Relaxed surfaces of Y2GeCa3S4 (C2/m)

Miller indices refer to the conventional cell with roughly a = 20.6 Å, b = 5.7 Å, c = 8.1 Å, beta = 101.3°. A slab's termination, or an adsorbate's site, needn't be the most stable one. Unless it was free, the lattice is the bulk crystal's, which may come from another functional.

A (010) slab (24 Ca, 8 Ge, 32 S and 16 Y atoms), relaxed in r2SCAN:
80
Lattice="8.0799 0 0 -4.0318 20.2758 0 0 0 23.848" pbc="T T F"
Ge 6.059 1.972 7.52
Ge -2.011 18.304 7.52
S 2.023 2.009 7.622
Ca 4.035 4.072 7.649
S 1.993 6.175 7.607
S 6.095 6.215 7.608
S -2.047 14.061 7.608
S 2.055 14.101 7.607
Ca 0.013 16.203 7.649
S 2.025 18.267 7.622
Y 0 0 7.686
Y 4.04 0 7.689
Ca 0.008 4.07 7.664
S -2.016 10.138 7.702
S 2.024 10.138 7.692
Ca 4.04 16.206 7.664
Ca 4.045 8.106 7.781
Ca 0.003 12.17 7.781
Y -0.002 8.106 7.884
Y 4.05 12.17 7.884
Ca 2.021 2.071 10.419
Y 6.065 2.064 10.365
Y -2.017 18.212 10.365
Ca 2.027 18.205 10.419
S 0 0 10.454
S 4.04 0 10.456
S -0.002 4.024 10.487
S 4.045 4.058 10.472
Ca 2.026 6.066 10.507
Ca 6.059 6.072 10.502
Ca -2.011 14.204 10.502
Ca 2.022 14.209 10.507
S 0.003 16.218 10.472
S 4.05 16.252 10.487
S 4.041 8.149 10.572
Ge 0.006 8.164 10.589
Y -2.016 10.138 10.591
Y 2.024 10.138 10.59
S 0.007 12.127 10.572
Ge 4.042 12.112 10.589
Y 0 0 13.257
Y 4.04 0 13.258
S 2.023 1.989 13.276
Ge 6.058 1.974 13.259
Ca 0.005 4.066 13.346
Ca 4.038 4.071 13.341
Ca 0.01 16.204 13.341
Ca 4.043 16.21 13.346
Ge -2.01 18.302 13.259
S 2.025 18.287 13.276
S 2.019 6.08 13.376
S 6.066 6.114 13.361
Ca 4.043 8.067 13.429
S -2.016 10.138 13.394
S 2.024 10.138 13.392
Ca 0.005 12.209 13.429
S -2.018 14.162 13.361
S 2.03 14.196 13.376
Y -0.001 8.074 13.483
Y 4.049 12.202 13.483
Y 6.066 2.032 15.964
Y -2.018 18.244 15.964
S 0 0 16.146
Ca 2.019 2.032 16.067
Ca 2.03 18.244 16.067
S 4.04 0 16.156
S -0.031 3.923 16.24
S 4.071 3.963 16.241
Ca 2.029 6.065 16.199
Ca 6.056 6.068 16.184
S 4.041 8.129 16.226
Y -2.016 10.138 16.162
Y 2.024 10.138 16.159
S 0.007 12.147 16.226
Ca -2.008 14.208 16.184
Ca 2.019 14.21 16.199
S -0.023 16.313 16.241
S 4.079 16.353 16.24
Ge 0.005 8.166 16.328
Ge 4.043 12.11 16.328

A (201) slab (12 Ca, 4 Ge, 16 S and 8 Y atoms), relaxed in r2SCAN with the first 20 atoms held:
40
Lattice="5.6987 0 0 2.8493 14.3074 0 0 0 23.9684" pbc="T T F"
Ca 2.849 2.83 10.543
S 2.849 5.698 10.54
Ge 5.699 8.58 10.51
Y 2.849 14.266 10.543
S 5.699 2.801 10.564
Ca 5.699 5.668 10.561
Y 2.849 8.54 10.56
S 2.849 11.403 10.552
Y 5.699 11.403 10.552
Ge 5.699 14.226 10.593
S 2.849 2.78 13.44
Ca 5.699 2.829 13.392
Ca 2.849 5.675 13.405
Ca 5.699 8.525 13.424
S 2.849 8.566 13.375
Ca 2.849 11.371 13.437
S 5.699 11.42 13.388
S 2.849 14.254 13.414
Y 5.699 14.254 13.414
S 5.699 5.634 13.454
S 2.849 2.876 7.621
S 5.699 5.744 7.602
S 5.699 11.318 7.639
S 2.849 8.56 7.661
S 2.849 14.269 7.678
Ca 5.699 14.304 7.744
Ca 5.699 2.837 7.773
Ca 2.849 5.665 7.769
Y 5.699 8.533 7.827
Ca 2.849 11.44 7.765
Y 2.849 2.819 16.178
S 5.699 2.779 16.211
Y 5.699 5.658 16.194
Ca 2.849 8.537 16.236
S 5.699 8.501 16.235
Ca 5.699 11.349 16.227
S 2.849 11.418 16.234
Y 2.849 14.253 16.162
Ge 5.699 14.295 16.312
Ge 2.849 5.601 16.452

A (40-1) slab (18 Ca, 6 Ge, 24 S and 12 Y atoms), relaxed in r2SCAN with the first 24 atoms held:
60
Lattice="5.6987 0 0 2.8493 17.4019 0 0 0 28.971" pbc="T T F"
S 2.849 2.331 11.858
Ca 5.699 2.372 11.907
Ca 2.849 5.18 12.357
S 5.699 5.196 12.389
Ca 5.699 7.993 12.816
S 2.849 8.032 12.873
Y 2.849 10.835 13.311
S 5.699 10.835 13.311
S 2.849 13.637 13.75
Ca 5.699 13.677 13.806
S 5.699 16.473 14.233
Ca 2.849 16.489 14.266
Ca 2.849 1.896 14.716
S 5.699 1.937 14.765
Y 5.699 4.719 15.191
Ge 2.849 4.762 15.239
Y 2.849 7.551 15.665
S 5.699 7.551 15.665
Ge 2.849 10.34 16.091
Y 5.699 10.383 16.139
Ca 2.849 13.207 16.614
S 5.699 13.165 16.565
S 2.849 16.031 17.097
Ca 5.699 16.015 17.064
S 5.699 12.011 7.635
Ca 2.849 12.087 7.711
S 2.849 14.809 8.129
Ca 5.699 14.669 8.247
S 2.849 0.072 8.603
Y 5.699 0.071 8.774
S 5.699 2.827 8.981
Ca 2.849 2.864 9.163
S 2.849 5.622 9.517
Ca 5.699 5.632 9.645
S 5.699 8.417 10.034
Ca 2.849 8.382 10.105
Y 5.699 11.226 10.318
Ge 2.849 11.303 10.445
Y 2.849 14.101 10.988
S 5.699 14.124 10.988
Ge 2.849 16.915 11.397
Y 5.699 16.955 11.473
Ca 5.699 1.426 17.524
S 2.849 1.466 17.53
Y 2.849 4.266 18.038
S 5.699 4.285 17.999
S 2.849 7.109 18.517
Ca 5.699 7.184 18.639
Ca 2.849 10.045 18.909
S 5.699 9.966 18.911
S 2.849 12.791 19.443
Ca 5.699 12.751 19.379
Y 2.849 15.559 19.815
Ge 5.699 15.567 20.077
Y 2.849 0.929 20.226
S 5.699 0.957 20.29
Y 5.699 3.754 20.708
Ge 2.849 3.643 20.859
Ca 2.849 6.41 21.265
S 5.699 6.439 21.302
